Relaxed point defects in LaIr4Sn3Sb9 (R3)

Each is one defect in a periodic cell, named by the atoms that it adds and removes. Nearby atoms may have rearranged, and its site needn't be the most stable one. Unless it was free, the lattice is the bulk crystal's, which may come from another functional.

Sn in place of one Ir atom (Ir15La4Sb36Sn13, charge +1), relaxed in r2SCAN+rVV10:
68
Lattice="6.5968 -3.8087 -10.7698 0 7.6173 -10.7698 6.5968 3.8087 10.7698" pbc="T T T"
Sn 6.592 3.809 -17.444
La 6.615 3.827 -13.722
Sn 8.81 1.325 -12.472
Sn 3.328 3.131 -12.481
Sn 7.651 6.985 -12.471
Ir 6.565 -0.036 -12.102
Ir 9.935 5.699 -12.108
Ir 3.283 5.756 -12.111
Sb 5.396 1.937 -10.817
Sb 8.808 3.703 -10.818
Sb 5.575 5.792 -10.811
Sn 7.695 -0.613 -9.802
Sn 2.237 5.068 -9.796
Sn 9.867 6.958 -9.803
Ir 6.591 3.813 -9.367
Sb 3.306 0.749 -9.081
Sb 5.603 8.2 -9.081
Sb 5.531 -1.639 -8.204
Sb 11.879 5.626 -8.24
Sb 2.391 7.463 -8.239
Sb 7.631 1.756 -8.079
Sb 4.298 3.932 -8.065
Sb 7.848 5.741 -8.078
Ir 3.328 1.891 -6.731
Ir 9.882 1.943 -6.728
Ir 6.568 7.59 -6.726
Sb 5.566 0.628 -6.352
Sb 9.892 4.529 -6.377
Sb 4.337 6.289 -6.378
La 6.648 3.819 -5.525
Sb 1.077 5.363 -5.275
Sb 7.986 -1.748 -5.25
Sb 10.709 7.8 -5.237
Sn 8.83 1.335 -4.384
Sn 3.323 3.124 -4.407
Sn 7.625 6.981 -4.398
Ir 6.564 0.011 -4.009
Ir 3.31 5.749 -4.023
Ir 9.888 5.669 -4.023
Sb 4.288 -1.268 -3.674
Sb 12.132 4.356 -3.658
Sb 3.362 8.351 -3.671
Sb 10.877 0.125 -2.698
Sb 1.264 1.942 -2.695
Sb 5.378 1.949 -2.722
Sb 8.818 3.684 -2.706
Sb 5.579 5.79 -2.716
Sb 7.64 9.35 -2.712
Ir 6.594 3.811 -1.296
Sb 3.305 0.729 -0.994
Sb 10.917 2.48 -0.999
Sb 5.567 8.193 -1
Sb 7.634 1.746 -0.039
Sb 4.288 3.944 -0.045
Sb 7.866 5.732 -0.03
Ir 3.394 1.912 1.329
Ir 9.848 1.971 1.335
Ir 6.553 7.537 1.325
Sb 4.301 6.264 1.667
La 6.602 3.796 2.403
Sn 3.35 3.144 3.647
Sn 7.646 6.936 3.635
Sn 8.797 1.337 3.663
Sb 5.406 1.942 5.337
Sb 8.808 3.711 5.339
Sb 5.58 5.783 5.341
Ir 6.593 3.811 6.8
La 6.609 3.779 10.473

Sn in place of one Ir atom (Ir15La4Sb36Sn13, charge +3), relaxed in r2SCAN+rVV10:
68
Lattice="6.5968 -3.8087 -10.7698 0 7.6173 -10.7698 6.5968 3.8087 10.7698" pbc="T T T"
Ir 6.59 3.865 -17.392
Sb 7.625 1.814 -16.113
Sb 9.89 4.534 -14.47
Sb 5.557 0.599 -14.437
La 6.539 3.892 -13.642
Sn 8.805 1.302 -12.496
Sn 3.318 3.132 -12.487
Sn 7.677 7.002 -12.505
Ir 6.56 -0.047 -12.109
Ir 9.933 5.687 -12.11
Ir 3.305 5.763 -12.133
Sb 8.777 3.701 -10.851
Sb 5.396 1.93 -10.818
Sb 5.607 5.801 -10.823
Sn 7.665 -0.6 -9.782
Sn 9.855 6.955 -9.804
Sn 2.457 5.268 -9.745
Ir 6.59 3.81 -9.379
Sb 3.333 0.71 -9.08
Sb 10.743 2.371 -9.11
Sb 5.557 8.186 -9.082
Sb 5.575 -1.8 -8.11
Sb 7.607 1.751 -8.077
Sb 7.829 5.741 -8.085
Sb 2.223 7.551 -8.065
Sb 4.332 3.92 -8.046
Sb 11.814 5.923 -7.988
Sn 8.848 8.9 -7.091
Sn 1.116 3.16 -6.802
Ir 3.34 1.881 -6.739
Ir 9.87 1.946 -6.722
Ir 6.563 7.605 -6.738
Sb 5.558 0.577 -6.364
Sb 9.859 4.541 -6.365
Sb 4.332 6.305 -6.379
La 6.63 3.763 -5.549
Sb 7.871 -1.846 -5.375
Sb 12.114 1.979 -5.391
Sb 10.866 7.748 -5.374
Sn 8.817 1.294 -4.392
Sn 3.339 3.128 -4.388
Sn 7.66 6.995 -4.421
Ir 6.562 -0.035 -4.038
Ir 9.924 5.698 -4.036
Ir 3.301 5.751 -4.039
Sb 4.314 -1.298 -3.705
Sb 5.588 5.746 -2.763
Sb 10.893 0.127 -2.686
Sb 1.26 1.94 -2.715
Sb 5.38 1.898 -2.749
Sb 8.838 3.694 -2.743
Sb 7.666 9.389 -2.727
Ir 6.589 3.754 -1.349
Sb 5.547 8.225 -1.166
Sb 3.305 0.736 -1.014
Sb 10.897 2.499 -1.006
La 0.026 0.15 -0.199
Sb 7.944 5.565 -0.089
Sb 7.64 1.724 -0.026
Sb 4.281 3.891 -0.043
Ir 3.329 1.883 1.345
Ir 9.882 1.943 1.344
Sn 6.603 7.641 1.411
La 6.644 3.653 2.537
Sn 3.314 3.133 3.674
Sb 5.382 1.933 5.345
Sb 8.82 3.683 5.33
Ir 6.592 3.816 6.774

Sn in place of one Ir atom (Ir15La4Sb36Sn13, charge +2, atomic moments summing to 0.7 μB), relaxed in r2SCAN+rVV10:
68
Lattice="6.5968 -3.8087 -10.7698 0 7.6173 -10.7698 6.5968 3.8087 10.7698" pbc="T T T"
Ir 6.591 3.858 -17.397
Sb 7.62 1.794 -16.12
Sb 9.895 4.534 -14.475
Sb 5.555 0.599 -14.431
La 6.564 3.903 -13.664
Sn 8.804 1.304 -12.493
Sn 3.33 3.136 -12.491
Ir 6.557 -0.045 -12.104
Ir 9.916 5.692 -12.127
Ir 3.315 5.765 -12.136
Sb 5.392 1.931 -10.814
Sb 8.784 3.702 -10.848
Sb 5.607 5.805 -10.821
Sn 7.665 -0.601 -9.782
Sn 2.435 5.255 -9.762
Sn 9.858 6.954 -9.813
Ir 6.59 3.811 -9.378
Sb 3.333 0.712 -9.07
Sb 10.746 2.379 -9.106
Sb 5.553 8.191 -9.077
Sb 5.579 -1.806 -8.116
Sb 7.616 1.75 -8.08
Sb 4.321 3.92 -8.052
Sb 7.829 5.742 -8.083
Sb 2.225 7.541 -8.076
Sb 11.813 5.922 -7.998
Sn 8.844 8.905 -7.091
Sn 1.107 3.137 -6.812
Ir 3.356 1.878 -6.719
Ir 9.868 1.944 -6.715
Ir 6.561 7.607 -6.738
Sb 5.566 0.568 -6.369
Sb 9.859 4.537 -6.363
Sb 4.328 6.301 -6.381
La 6.612 3.751 -5.556
Sb 7.873 -1.848 -5.381
Sb 12.131 1.986 -5.381
Sb 10.867 7.748 -5.379
Sn 8.823 1.296 -4.385
Sn 3.33 3.13 -4.384
Sn 7.659 6.993 -4.422
Ir 6.563 -0.032 -4.039
Ir 9.925 5.699 -4.035
Ir 3.294 5.751 -4.04
Sb 4.314 -1.301 -3.711
Sb 5.588 5.758 -2.769
Sb 10.89 0.124 -2.689
Sb 1.257 1.939 -2.709
Sb 5.379 1.905 -2.749
Sb 8.834 3.694 -2.743
Sb 7.654 9.376 -2.722
Sn 7.668 -0.607 -1.732
Ir 6.59 3.761 -1.343
Sb 5.541 8.226 -1.161
Sb 3.304 0.736 -1.012
Sb 10.896 2.494 -1.005
La 0.027 0.134 -0.202
Sb 7.952 5.575 -0.086
Sb 7.633 1.73 -0.016
Sb 4.281 3.899 -0.041
Ir 3.328 1.886 1.344
Ir 9.882 1.943 1.345
Sn 6.624 7.63 1.438
La 6.646 3.684 2.54
Sn 3.317 3.135 3.672
Sb 5.385 1.939 5.342
Sb 8.819 3.687 5.337
Ir 6.591 3.813 6.783

Sb in place of one La atom (Ir16La3Sb37Sn12, charge -2), relaxed in r2SCAN+rVV10:
68
Lattice="6.5968 -3.8087 -10.7698 0 7.6173 -10.7698 6.5968 3.8087 10.7698" pbc="T T T"
Ir 6.621 3.837 -17.485
Sb 4.333 4.028 -16.194
Sb 7.651 1.802 -16.085
Sb 7.84 5.725 -16.087
Sb 5.689 0.489 -14.486
Sb 9.839 4.506 -14.426
Sb 4.376 6.295 -14.428
Sb 5.885 3.3 -13.723
Sn 8.793 1.361 -12.519
Sn 7.653 6.915 -12.528
Sn 3.227 3.192 -12.381
Ir 6.608 -0.095 -12.078
Ir 9.969 5.714 -12.11
Ir 3.235 5.815 -12.078
Sb 8.811 3.712 -10.856
Sb 5.606 5.762 -10.879
Sb 5.444 1.956 -10.843
Sn 7.71 -0.614 -9.774
Sn 2.222 5.165 -9.752
Sn 9.929 6.943 -9.789
Ir 6.62 3.823 -9.358
Sb 3.292 0.728 -9.058
Sb 10.904 2.525 -9.11
Sb 5.605 8.17 -9.096
Sb 5.618 -1.805 -8.14
Sb 7.655 1.767 -8.078
Sb 4.308 3.954 -8.104
Sb 7.89 5.738 -8.053
Sb 12.01 5.762 -8.125
Sb 2.259 7.533 -8.107
Sn 1.089 3.206 -7.1
Sn 9.856 -0.698 -7.042
Ir 3.381 1.92 -6.734
Ir 9.906 1.951 -6.743
Ir 6.602 7.601 -6.723
Sb 5.586 0.588 -6.386
Sb 4.361 6.303 -6.394
Sb 9.95 4.545 -6.342
La 6.512 3.743 -5.579
Sn 8.857 1.347 -4.398
Sn 3.317 3.126 -4.398
Sn 7.728 6.994 -4.414
Ir 6.587 0.045 -4.051
Ir 3.369 5.73 -4.053
Ir 10.071 5.766 -3.987
Sb 10.913 0.13 -2.7
Sb 1.283 1.902 -2.697
Sb 5.411 1.961 -2.73
Sb 8.876 3.743 -2.724
Sb 5.638 5.804 -2.739
Sb 7.64 9.378 -2.71
Ir 6.63 3.825 -1.286
Sb 3.328 0.761 -0.979
Sb 10.939 2.486 -1
Sb 5.591 8.22 -0.996
Sb 7.655 1.732 -0.015
Sb 4.298 3.954 -0.022
Sb 7.836 5.704 0.081
Ir 9.92 1.951 1.347
Ir 6.579 7.613 1.343
Ir 3.377 1.909 1.368
La 6.425 3.726 2.597
Sn 8.806 1.375 3.661
Sb 5.647 5.729 5.231
Sb 8.859 3.713 5.345
Sb 5.355 1.903 5.375
Ir 6.61 3.794 6.765
La 6.608 3.816 10.557

Sb in place of one La atom (Ir16La3Sb37Sn12, charge -6), relaxed in r2SCAN+rVV10:
68
Lattice="6.5968 -3.8087 -10.7698 0 7.6173 -10.7698 6.5968 3.8087 10.7698" pbc="T T T"
Ir 6.587 3.815 -17.521
Sb 7.61 1.813 -16.11
Sb 7.82 5.706 -16.126
Sb 5.609 0.754 -14.418
Sb 9.695 4.489 -14.399
Sb 4.512 6.107 -14.397
Sb 6.597 3.812 -13.399
Sn 8.738 1.394 -12.534
Sn 3.397 3.156 -12.541
Sn 7.652 6.912 -12.53
Ir 6.561 -0.072 -12.102
Ir 9.985 5.724 -12.091
Ir 3.259 5.773 -12.108
Sb 5.444 2.036 -10.948
Sb 8.77 3.697 -10.884
Sb 5.647 5.729 -10.925
Sn 7.67 -0.607 -9.803
Sn 2.239 5.11 -9.788
Sn 9.91 6.946 -9.79
Ir 6.608 3.811 -9.329
Sb 3.298 0.736 -9.107
Sb 5.585 -1.803 -8.143
Sb 7.637 1.751 -8.083
Sb 4.298 3.921 -8.083
Sb 11.986 5.735 -8.146
Sb 7.847 5.756 -8.084
Sb 2.227 7.509 -8.147
Sn 9.898 -0.695 -7.078
Sn 1.054 3.219 -7.066
Sn 8.854 8.921 -7.065
Ir 3.32 1.887 -6.736
Ir 9.887 1.942 -6.738
Ir 6.566 7.602 -6.73
Sb 5.554 0.606 -6.382
Sb 9.894 4.52 -6.404
Sb 4.326 6.306 -6.407
La 6.6 3.836 -5.582
Sb 10.917 7.713 -5.386
Sn 8.842 1.322 -4.41
Sn 3.307 3.121 -4.42
Sn 7.643 7.009 -4.418
Ir 6.586 0.035 -4.071
Ir 3.335 5.72 -4.067
Ir 9.863 5.673 -4.078
Sb 5.39 1.945 -2.758
Sb 8.807 3.688 -2.758
Sb 10.905 0.124 -2.693
Sb 1.252 1.929 -2.7
Sb 5.587 5.806 -2.742
Sb 7.639 9.38 -2.705
Ir 6.589 3.813 -1.319
Sb 3.315 0.728 -1.005
Sb 10.915 2.482 -1.006
Sb 5.588 8.215 -0.987
Sb 7.61 1.75 0.009
Sb 4.293 3.957 -0.001
Sb 7.874 5.719 0.007
Ir 3.323 1.897 1.337
Ir 9.889 1.932 1.345
Ir 6.587 7.591 1.346
Sb 5.591 0.621 1.679
Sb 4.323 6.286 1.663
La 6.657 3.824 2.658
Sb 5.333 1.933 5.363
Sb 8.878 3.655 5.387
Sb 5.602 5.84 5.35
Ir 6.597 3.814 6.785
La 6.614 3.837 10.575

Sb in place of one La atom (Ir16La3Sb37Sn12, charge -1, atomic moments summing to 0.6 μB), relaxed in r2SCAN+rVV10:
68
Lattice="6.5968 -3.8087 -10.7698 0 7.6173 -10.7698 6.5968 3.8087 10.7698" pbc="T T T"
Ir 6.622 3.841 -17.501
Sb 4.327 4.024 -16.221
Sb 7.653 1.819 -16.094
Sb 7.838 5.724 -16.089
Sb 9.84 4.513 -14.422
Sb 4.385 6.298 -14.437
Sb 5.821 3.224 -13.739
Sn 8.803 1.372 -12.516
Sn 7.663 6.914 -12.529
Ir 6.604 -0.072 -12.095
Ir 9.979 5.719 -12.106
Ir 3.27 5.798 -12.086
Sb 8.814 3.719 -10.851
Sb 5.619 5.775 -10.855
Sb 5.441 1.965 -10.834
Sn 7.713 -0.606 -9.788
Sn 2.237 5.161 -9.754
Sn 9.924 6.95 -9.788
Ir 6.623 3.827 -9.351
Sb 10.908 2.53 -9.11
Sb 5.601 8.165 -9.097
Sb 3.293 0.732 -9.05
Sb 5.619 -1.793 -8.148
Sb 7.663 1.77 -8.079
Sb 4.316 3.956 -8.092
Sb 12.004 5.765 -8.125
Sb 2.263 7.535 -8.114
Sb 7.887 5.744 -8.05
Sn 1.102 3.214 -7.101
Sn 9.852 -0.701 -7.043
Ir 3.384 1.92 -6.723
Ir 9.918 1.951 -6.738
Ir 6.599 7.61 -6.724
Sb 5.594 0.591 -6.386
Sb 4.361 6.309 -6.391
Sb 9.942 4.546 -6.35
La 6.514 3.746 -5.569
Sb 2.267 -0.094 -5.418
Sn 8.858 1.342 -4.399
Sn 3.32 3.134 -4.389
Sn 7.726 7 -4.415
Ir 3.364 5.739 -4.052
Ir 6.59 0.044 -4.049
Ir 10.069 5.76 -3.992
Sb 12.248 4.234 -3.736
Sb 10.915 0.133 -2.697
Sb 1.295 1.906 -2.683
Sb 5.414 1.963 -2.729
Sb 8.87 3.738 -2.724
Sb 5.637 5.809 -2.74
Sb 7.651 9.384 -2.702
Sn 9.787 6.982 -1.603
Ir 6.628 3.829 -1.284
Sb 3.337 0.751 -0.977
Sb 10.939 2.492 -0.997
Sb 5.596 8.219 -0.995
Sb 7.657 1.73 -0.025
Sb 4.295 3.96 -0.025
Sb 7.822 5.703 0.094
Ir 9.915 1.96 1.347
Ir 3.382 1.912 1.364
Ir 6.585 7.623 1.35
La 6.415 3.694 2.557
Sn 8.802 1.374 3.656
Sb 5.64 5.709 5.234
Sb 5.354 1.908 5.381
Ir 6.616 3.806 6.772
La 6.607 3.805 10.59

Sb in place of one Ir atom (Ir15La4Sb37Sn12, charge +2), relaxed in r2SCAN+rVV10:
68
Lattice="6.5968 -3.8087 -10.7698 0 7.6173 -10.7698 6.5968 3.8087 10.7698" pbc="T T T"
Ir 6.593 3.855 -17.406
Sb 7.615 1.79 -16.122
Sb 5.55 0.609 -14.422
La 6.613 3.922 -13.683
Sn 8.804 1.307 -12.495
Sn 3.343 3.145 -12.501
Ir 9.897 5.694 -12.151
Ir 6.555 -0.044 -12.101
Ir 3.313 5.767 -12.14
Sb 8.781 3.709 -10.852
Sb 5.39 1.934 -10.815
Sb 5.605 5.807 -10.824
Sn 7.669 -0.593 -9.782
Sn 2.443 5.264 -9.771
Sn 9.854 6.951 -9.831
Ir 6.587 3.812 -9.38
Sb 3.338 0.709 -9.06
Sb 10.73 2.373 -9.107
Sb 5.55 8.188 -9.079
Sb 5.584 -1.805 -8.121
Sb 7.62 1.755 -8.081
Sb 4.313 3.915 -8.057
Sb 7.831 5.738 -8.081
Sb 2.23 7.54 -8.075
Sb 11.807 5.924 -7.998
Sn 8.852 8.901 -7.092
Sn 1.107 3.117 -6.772
Ir 3.371 1.874 -6.704
Ir 9.87 1.944 -6.712
Ir 6.565 7.612 -6.743
Sb 5.571 0.558 -6.371
Sb 9.852 4.536 -6.358
Sb 4.332 6.298 -6.384
La 6.571 3.73 -5.535
Sb 7.876 -1.849 -5.387
Sb 12.137 1.997 -5.363
Sb 10.873 7.744 -5.374
Sn 8.824 1.297 -4.387
Sn 3.326 3.13 -4.376
Sn 7.656 6.992 -4.428
Ir 6.563 -0.029 -4.043
Ir 3.287 5.75 -4.048
Ir 9.922 5.701 -4.034
Sb 4.314 -1.301 -3.712
Sb 3.315 8.338 -3.713
Sb 5.583 5.768 -2.775
Sb 10.882 0.123 -2.701
Sb 1.253 1.941 -2.712
Sb 5.381 1.906 -2.745
Sb 8.827 3.698 -2.745
Sb 7.637 9.369 -2.729
Sn 7.66 -0.597 -1.733
Ir 6.584 3.765 -1.336
Sb 5.536 8.228 -1.168
Sb 3.298 0.736 -1.015
Sb 10.891 2.498 -1.012
La 0.014 0.157 -0.215
Sb 7.972 5.566 -0.095
Sb 7.627 1.732 -0.008
Sb 4.276 3.896 -0.047
Ir 3.327 1.886 1.343
Ir 9.886 1.941 1.342
Sb 6.671 7.596 1.496
La 6.646 3.679 2.565
Sn 3.316 3.136 3.673
Sb 5.389 1.939 5.339
Sb 8.824 3.683 5.343
Ir 6.588 3.815 6.781

Sb in place of one Ir atom (Ir15La4Sb37Sn12, charge +4), relaxed in r2SCAN+rVV10:
68
Lattice="6.5968 -3.8087 -10.7698 0 7.6173 -10.7698 6.5968 3.8087 10.7698" pbc="T T T"
Ir 6.593 3.866 -17.393
Sb 7.624 1.82 -16.11
Sb 9.888 4.529 -14.475
Sb 5.557 0.599 -14.435
La 6.537 3.891 -13.63
Sn 8.805 1.301 -12.498
Sn 3.32 3.137 -12.491
Ir 6.56 -0.048 -12.107
Ir 9.935 5.685 -12.107
Ir 3.312 5.766 -12.142
Sb 8.773 3.699 -10.851
Sb 5.393 1.928 -10.816
Sb 5.613 5.799 -10.828
Sn 7.668 -0.591 -9.78
Sn 2.481 5.301 -9.751
Sn 9.847 6.959 -9.81
Ir 6.587 3.811 -9.38
Sb 3.331 0.706 -9.077
Sb 10.716 2.355 -9.108
Sb 5.556 8.177 -9.086
Sb 5.576 -1.798 -8.111
Sb 7.605 1.754 -8.078
Sb 4.326 3.92 -8.052
Sb 7.829 5.739 -8.083
Sb 2.229 7.56 -8.052
Sb 11.804 5.937 -7.979
Sn 8.857 8.891 -7.088
Sn 1.115 3.147 -6.755
Ir 3.338 1.881 -6.742
Ir 9.87 1.947 -6.718
Ir 6.564 7.608 -6.74
Sb 5.555 0.576 -6.363
Sb 9.859 4.539 -6.361
Sb 4.334 6.304 -6.38
La 6.621 3.758 -5.561
Sb 7.865 -1.844 -5.374
Sb 12.105 1.973 -5.379
Sb 10.869 7.746 -5.369
Sn 8.817 1.291 -4.391
Sn 3.344 3.127 -4.385
Sn 7.661 6.993 -4.424
Ir 6.562 -0.033 -4.039
Ir 3.3 5.75 -4.041
Ir 9.925 5.698 -4.036
Sb 4.316 -1.294 -3.71
Sb 5.585 5.733 -2.772
Sb 10.893 0.128 -2.682
Sb 1.261 1.944 -2.72
Sb 5.385 1.896 -2.749
Sb 8.838 3.7 -2.741
Sb 7.675 9.395 -2.734
Sn 7.681 -0.61 -1.74
Ir 6.584 3.755 -1.347
Sb 5.536 8.226 -1.213
Sb 3.309 0.741 -1.02
Sb 10.893 2.504 -1.008
La 0.032 0.189 -0.198
Sb 7.959 5.551 -0.102
Sb 7.638 1.725 -0.025
Sb 4.277 3.883 -0.05
Ir 3.33 1.882 1.345
Ir 9.883 1.943 1.343
Sb 6.614 7.654 1.404
La 6.642 3.605 2.565
Sn 3.311 3.131 3.681
Sb 8.82 3.68 5.329
Sb 5.381 1.928 5.351
Ir 6.592 3.815 6.775

Sb in place of one Ir atom (Ir15La4Sb37Sn12, charge -2), relaxed in r2SCAN+rVV10:
68
Lattice="6.5968 -3.8087 -10.7698 0 7.6173 -10.7698 6.5968 3.8087 10.7698" pbc="T T T"
Ir 6.6 3.85 -17.367
Sb 7.641 1.813 -16.065
Sb 5.568 0.626 -14.408
La 6.529 4.009 -13.704
Sn 8.799 1.302 -12.473
Sn 3.378 3.141 -12.498
Sn 7.653 7.009 -12.458
Ir 3.341 5.75 -12.164
Ir 6.569 -0.054 -12.09
Ir 9.92 5.709 -12.137
Sb 8.534 3.722 -11.067
Sb 5.407 1.927 -10.793
Sb 5.564 5.805 -10.775
Sn 2.208 5.337 -9.856
Sn 7.66 -0.662 -9.781
Sn 9.893 6.901 -9.789
Ir 6.529 3.811 -9.31
Sb 10.65 2.434 -9.16
Sb 3.391 0.671 -9.03
Sb 5.569 8.213 -9.035
Sb 5.608 -1.835 -8.104
Sb 7.653 1.754 -8.111
Sb 4.219 3.959 -8.069
Sb 7.845 5.716 -8.072
Sb 2.249 7.497 -8.055
Sb 11.931 5.864 -8.03
Ir 3.406 1.873 -6.68
Ir 9.883 1.927 -6.709
Sn 1.144 3.104 -6.682
Ir 6.596 7.582 -6.714
Sb 5.61 0.558 -6.362
Sb 9.889 4.535 -6.371
Sb 4.373 6.25 -6.348
La 6.562 3.788 -5.613
Sb 7.906 -1.857 -5.365
Sb 10.861 7.741 -5.404
Sb 12.13 1.995 -5.344
Sn 8.809 1.294 -4.397
Sn 7.664 6.985 -4.396
Sn 3.359 3.115 -4.343
Ir 6.571 -0.045 -4.017
Ir 3.317 5.732 -3.999
Ir 9.926 5.7 -4.03
Sb 4.297 -1.305 -3.749
Sb 3.342 8.328 -3.679
Sb 8.817 3.667 -2.774
Sb 10.885 0.122 -2.711
Sb 1.259 1.918 -2.693
Sb 5.391 1.893 -2.717
Sb 5.609 5.781 -2.716
Sb 7.641 9.368 -2.725
Ir 6.606 3.749 -1.309
Sb 3.296 0.71 -0.989
Sb 10.919 2.456 -1.018
Sb 5.542 8.219 -1.029
Sb 8.078 5.502 -0.111
Sb 7.647 1.722 0.029
Sb 4.297 3.894 -0.002
Ir 9.922 1.901 1.345
Ir 3.328 1.865 1.366
Sb 6.712 7.327 1.579
La 6.53 3.816 2.478
Sn 8.823 1.311 3.662
Sn 3.319 3.126 3.677
Sb 5.398 1.926 5.327
Sb 8.804 3.679 5.297
Ir 6.596 3.804 6.768
La 6.527 3.77 10.453

Sb in place of one Ir atom (Ir15La4Sb37Sn12, charge +3, atomic moments summing to 0.7 μB), relaxed in r2SCAN+rVV10:
68
Lattice="6.5968 -3.8087 -10.7698 0 7.6173 -10.7698 6.5968 3.8087 10.7698" pbc="T T T"
Ir 6.593 3.859 -17.396
Sb 7.62 1.8 -16.114
Sb 9.893 4.53 -14.482
Sb 5.554 0.602 -14.428
La 6.569 3.903 -13.655
Sn 8.802 1.305 -12.496
Sn 3.33 3.14 -12.493
Ir 6.556 -0.046 -12.103
Ir 9.913 5.689 -12.131
Ir 3.313 5.766 -12.141
Sb 8.776 3.704 -10.851
Sb 5.39 1.931 -10.813
Sb 5.61 5.802 -10.826
Sn 7.668 -0.593 -9.781
Sn 2.464 5.287 -9.759
Sn 9.853 6.955 -9.822
Ir 6.587 3.812 -9.377
Sb 3.334 0.706 -9.065
Sb 10.723 2.364 -9.109
Sb 5.552 8.181 -9.083
Sb 5.581 -1.804 -8.115
Sb 7.613 1.753 -8.079
Sb 4.319 3.917 -8.052
Sb 7.832 5.741 -8.083
Sb 2.228 7.553 -8.061
Sb 11.804 5.936 -7.988
Sn 8.856 8.895 -7.089
Sn 1.108 3.132 -6.776
Ir 3.355 1.878 -6.72
Ir 9.872 1.947 -6.715
Ir 6.563 7.611 -6.742
Sb 5.564 0.567 -6.369
Sb 9.859 4.538 -6.359
Sb 4.332 6.301 -6.381
La 6.605 3.748 -5.554
Sb 7.869 -1.846 -5.379
Sb 12.126 1.985 -5.374
Sb 10.871 7.746 -5.37
Sn 8.822 1.295 -4.389
Sn 3.336 3.13 -4.382
Sn 7.659 6.993 -4.426
Ir 6.562 -0.029 -4.041
Ir 3.295 5.75 -4.042
Ir 9.924 5.7 -4.033
Sb 4.316 -1.296 -3.71
Sb 5.587 5.749 -2.774
Sb 10.886 0.125 -2.691
Sb 1.258 1.944 -2.717
Sb 5.381 1.903 -2.747
Sb 8.832 3.699 -2.743
Sb 7.66 9.382 -2.732
Sn 7.669 -0.604 -1.738
Ir 6.585 3.759 -1.341
Sb 5.535 8.231 -1.204
Sb 3.304 0.739 -1.017
Sb 10.891 2.5 -1.009
La 0.027 0.173 -0.209
Sb 7.966 5.556 -0.095
Sb 7.633 1.728 -0.016
Sb 4.277 3.891 -0.049
Ir 3.328 1.886 1.345
Ir 9.884 1.941 1.343
Sb 6.641 7.63 1.444
La 6.642 3.629 2.57
Sn 3.312 3.134 3.678
Sb 5.383 1.933 5.347
Sb 8.822 3.682 5.338
Ir 6.59 3.814 6.78

Sb in place of one Ir atom (Ir15La4Sb37Sn12, charge +1, atomic moments summing to 0.6 μB), relaxed in r2SCAN+rVV10:
68
Lattice="6.5968 -3.8087 -10.7698 0 7.6173 -10.7698 6.5968 3.8087 10.7698" pbc="T T T"
Ir 6.589 3.858 -17.403
Sb 7.616 1.8 -16.11
Sb 5.554 0.612 -14.422
La 6.599 3.943 -13.686
Sn 8.797 1.309 -12.496
Sn 3.351 3.145 -12.503
Ir 9.898 5.702 -12.153
Ir 6.556 -0.051 -12.097
Ir 3.308 5.766 -12.138
Sb 8.709 3.709 -10.915
Sb 5.395 1.935 -10.814
Sb 5.596 5.81 -10.813
Sn 7.667 -0.599 -9.781
Sn 2.455 5.245 -9.762
Sn 9.865 6.937 -9.82
Ir 6.572 3.814 -9.367
Sb 3.349 0.704 -9.059
Sb 10.713 2.421 -9.131
Sb 5.55 8.197 -9.074
Sb 5.585 -1.811 -8.121
Sb 7.629 1.76 -8.093
Sb 7.828 5.735 -8.08
Sb 2.224 7.535 -8.079
Sb 4.321 3.917 -8.033
Sb 11.822 5.904 -7.991
Sn 8.839 8.914 -7.096
Sn 1.119 3.126 -6.761
Ir 3.376 1.869 -6.699
Ir 9.873 1.943 -6.72
Ir 6.562 7.611 -6.74
Sb 5.579 0.557 -6.372
Sb 9.847 4.535 -6.359
Sb 4.332 6.298 -6.381
La 6.586 3.733 -5.539
Sb 7.882 -1.848 -5.387
Sb 12.14 1.997 -5.37
Sb 10.867 7.747 -5.38
Sn 8.825 1.293 -4.394
Sn 3.332 3.128 -4.373
Sn 7.654 6.992 -4.424
Ir 6.564 -0.031 -4.039
Ir 3.293 5.747 -4.045
Ir 9.92 5.7 -4.035
Sb 4.311 -1.304 -3.714
Sb 3.32 8.338 -3.709
Sb 8.829 3.689 -2.751
Sb 5.587 5.765 -2.771
Sb 10.88 0.123 -2.702
Sb 1.255 1.939 -2.71
Sb 5.381 1.904 -2.738
Sb 7.63 9.366 -2.719
Sn 7.656 -0.595 -1.726
Ir 6.594 3.763 -1.334
Sb 5.526 8.22 -1.144
Sb 3.295 0.732 -1.009
Sb 10.893 2.491 -1.012
La 0.015 0.146 -0.222
Sb 8 5.562 -0.106
Sb 7.633 1.733 -0.003
Sb 4.285 3.909 -0.029
Ir 3.323 1.884 1.344
Ir 9.892 1.933 1.341
Sb 6.702 7.575 1.504
La 6.614 3.705 2.523
Sn 3.317 3.14 3.664
Sb 5.388 1.944 5.334
Sb 8.818 3.681 5.336
Ir 6.586 3.815 6.784
